Relaxed structures: Ibam SiSe2(010) on R-3m RbSmO2(0001)

3 cells of SiSe2(010) on 10 of RbSmO2(0001), with [100] along [1-100]; the film is strained by +3.0% and +1.8% in the plane and −2.2% along its normal. The learned potential PET-MAD placed the film on the substrate, for up to three pairs of terminations. DFT then relaxed up to 6 Å on each side of the interface, with the rest of the substrate held and the rest of the film rigid, and the same atoms of each slab alone.

The strained slab of Ibam SiSe2(010) alone (48 Se and 24 Si atoms), relaxed in r2SCAN+rVV10:
72
Lattice="-5.358 -3.0935 0 8.9301 -15.4673 0 0 0 30.24" pbc="T T F"
Se 4.16 -15.839 6.825
Se 4.842 -12.01 6.82
Se 1.186 -10.685 6.822
Se 1.858 -6.854 6.816
Se -1.8 -5.532 6.829
Se -1.116 -1.703 6.82
Si 5.99 -16.503 8.023
Si 4.504 -13.924 8.023
Si 3.016 -11.346 8.022
Si 1.525 -8.77 8.02
Si 0.033 -6.194 8.022
Si -1.455 -3.617 8.024
Se 6.351 -14.576 9.207
Se 2.659 -13.27 9.209
Se 3.373 -9.417 9.205
Se -0.321 -8.119 9.207
Se 0.393 -4.267 9.208
Se -3.3 -2.959 9.21
Se 3.672 -16.13 11.58
Se 5.339 -11.714 11.572
Se 0.695 -10.974 11.58
Se 2.362 -6.558 11.572
Se -2.281 -5.818 11.58
Se -0.615 -1.403 11.572
Si 3.313 -18.05 12.774
Si 1.822 -15.475 12.758
Si 0.336 -12.894 12.774
Si -1.154 -10.319 12.758
Si -2.641 -7.738 12.774
Si -4.131 -5.163 12.758
Se 6.82 -14.297 13.951
Se 2.179 -13.558 13.957
Se 3.843 -9.141 13.951
Se -0.798 -8.402 13.957
Se 0.867 -3.986 13.951
Se -3.775 -3.246 13.957
Se 4.148 -15.839 16.287
Se 4.863 -12.005 16.296
Se 1.171 -10.683 16.287
Se 1.886 -6.849 16.296
Se -1.805 -5.527 16.287
Se -1.091 -1.694 16.296
Si 5.99 -16.506 17.473
Si 4.503 -13.925 17.489
Si 3.013 -11.35 17.473
Si 1.527 -8.769 17.489
Si 0.036 -6.194 17.473
Si -1.45 -3.613 17.489
Se 6.346 -14.589 18.673
Se 2.652 -13.266 18.666
Se 3.369 -9.433 18.673
Se -0.324 -8.11 18.666
Se 0.393 -4.278 18.673
Se -3.301 -2.954 18.666
Se 3.668 -16.125 21.039
Se 5.332 -11.727 21.029
Se 0.692 -10.969 21.039
Se 2.355 -6.571 21.029
Se -2.285 -5.813 21.039
Se -0.622 -1.415 21.029
Si 3.305 -18.054 22.22
Si 1.816 -15.477 22.219
Si 0.329 -12.898 22.22
Si -1.16 -10.321 22.219
Si -2.648 -7.742 22.22
Si -4.137 -5.165 22.219
Se 6.832 -14.298 23.415
Se 2.152 -13.562 23.424
Se 3.856 -9.142 23.415
Se -0.825 -8.407 23.424
Se 0.879 -3.986 23.415
Se -3.801 -3.251 23.424
